Relaxed structures from a DFT study of the aqueous oxidation of the Si-H bond of SiHF2-H by HO2⁻; 3 further explicit waters, multistep oxidation

They can include metastable forms and fragments. Learned potentials proposed many of the starting structures.

The reactants' complex (2 F, 9 H, 5 O and 1 Si atoms, charge -1, singlet), relaxed in B3LYP-D4 in a continuum of water:
17
pbc="F F F"
F -0.949 1.826 1.061
Si -0.14 1.595 2.439
F 0.171 0.017 2.519
H -1.055 1.925 3.54
O -0.146 -0.6 -1.123
O -1.06 0.458 -1.557
O 0.702 -1.698 -3.353
O -1.429 -1.941 0.733
O 1.918 0.636 -0.065
H 1.121 2.338 2.386
H -1.12 1.021 -0.766
H 0.353 -1.285 -2.501
H 0.049 -2.374 -3.586
H -0.938 -1.428 0.013
H -1.093 -1.565 1.559
H 2.48 0.91 -0.803
H 1.137 0.164 -0.496

The products' complex (2 F, 9 H, 5 O and 1 Si atoms, charge -1, singlet), relaxed in B3LYP-D4 in a continuum of water:
17
pbc="F F F"
F -0.5 -1.425 0.735
Si -1.144 -1.101 -0.841
F -1.792 -0.784 -2.428
H 0.462 -0.712 -2.366
O 0.431 -0.908 -1.418
O -0.752 2.014 1.603
O 1.278 0.099 2.173
O 2.571 0.389 -0.28
O -1.945 0.241 -0.209
H -1.788 -2.433 -0.845
H 0.006 1.47 1.907
H 0.632 -0.529 1.788
H 1.865 0.285 1.405
H 1.799 -0.056 -0.709
H 2.541 1.302 -0.603
H -1.205 1.422 0.963
H -2.458 0.725 -0.873

An intermediate (2 F, 9 H, 5 O and 1 Si atoms, charge -1, singlet), relaxed in B3LYP-D4 in a continuum of water:
17
pbc="F F F"
F 1.085 3.046 0.194
Si -0.382 2.158 0.411
F -1.936 1.258 0.629
H -0.844 3.1 1.461
O -2.269 -1.359 0.547
O -0.952 -1.667 1.055
O 2.145 -0.318 -0.988
O 0.448 -2.459 -1.078
O 0.499 0.794 0.871
H -0.735 2.322 -1.022
H -2.244 -0.368 0.521
H 3.005 -0.524 -0.592
H 1.106 -1.719 -1.129
H -0.055 -2.41 -1.906
H -0.475 -2 0.238
H 1.636 0.152 -0.279
H -0.033 -0.005 1.067

An intermediate (2 F, 9 H, 5 O and 1 Si atoms, charge -1, singlet), relaxed in B3LYP-D4 in a continuum of water:
17
pbc="F F F"
F -2.055 -3.136 1.001
Si -0.676 -2.147 0.703
F -1.496 -1.336 -0.501
H -0.763 -1.585 2.079
O 0.757 -1.057 0.586
O 1.498 -1.161 -0.661
O -0.079 0.501 -2.142
O 0.259 2.872 -0.795
O 1.021 1.491 1.421
H 0.095 -3.303 0.188
H 1.015 -0.523 -1.251
H -0.017 1.385 -1.701
H -0.842 0.066 -1.723
H 0.498 2.443 0.067
H -0.569 3.345 -0.622
H 0.46 1.605 2.203
H 0.894 0.542 1.148

An intermediate (2 F, 9 H, 5 O and 1 Si atoms, charge -1, singlet), relaxed in B3LYP-D4 in a continuum of water:
17
pbc="F F F"
F 0.95 1.999 -3.077
Si 0.949 0.799 -1.878
F -0.345 1.486 -1.104
H 2.277 1.178 -1.363
O -1.526 -0.136 1.868
O -2.022 1.08 1.214
O 0.999 0.312 1.924
O -1.326 -1.743 -0.12
O 0.966 -0.568 -0.529
H 0.626 -0.283 -2.825
H -1.434 1.177 0.44
H -0.015 0.129 1.996
H 1.421 -0.265 2.577
H -1.279 -2.656 0.201
H -1.469 -1.156 0.716
H 0.115 -1.118 -0.46
H 1.114 -0.237 0.419

An intermediate (2 F, 9 H, 5 O and 1 Si atoms, charge -1, singlet), relaxed in B3LYP-D4 in a continuum of water:
17
pbc="F F F"
F -3.745 -1.067 -1.294
Si -2.175 -0.495 -1.054
F -1.943 -1.379 0.308
H -2.588 0.907 -0.839
O 0.72 -0.674 -0.852
O -0.393 0.272 -0.821
O 1.258 -1.057 1.691
O 0.035 1.375 1.528
O 2.798 0.922 -1.174
H -1.628 -1.08 -2.289
H -0.265 0.793 0.037
H 0.679 -1.743 2.056
H 1.038 -1.014 0.704
H 0.688 2.093 1.522
H 0.532 0.568 1.814
H 2.004 0.315 -1.051
H 2.983 1.263 -0.286
